Relaxed surfaces of Fe8Sb2O15 (R32)

Miller indices refer to the conventional cell with roughly a = 5.1 Å, c = 42.2 Å. A slab's termination, or an adsorbate's site, needn't be the most stable one. Unless it was free, the lattice is the bulk crystal's, which may come from another functional.

A (0001) slab (8 Fe, 15 O and 2 Sb atoms), relaxed in r2SCAN+U:
25
Lattice="5.0584 0 0 -2.5292 4.3807 0 0 0 25.34" pbc="T T F"
Sb 0 0 7.14
O 3.352 0.051 8.107
O 0.897 1.452 8.107
O 3.338 2.877 8.107
Fe 0 2.92 9.032
Fe 2.529 1.46 9.398
O -0.804 1.582 10.382
O 1.561 2.893 10.382
O -0.757 4.286 10.382
Fe 0 0 11.21
Fe 0 2.92 11.852
O 3.52 0 12.67
O 0.769 1.332 12.67
O -1.76 3.048 12.67
Fe 2.529 1.46 13.488
Fe 0 0 14.13
O 1.772 0.094 14.958
O 4.091 1.488 14.958
O 1.725 2.799 14.958
Fe 0 2.92 15.942
Fe 2.529 1.46 16.308
O 0.809 1.503 17.233
O -1.632 2.928 17.233
O 0.823 4.33 17.233
Sb 0 0 18.2
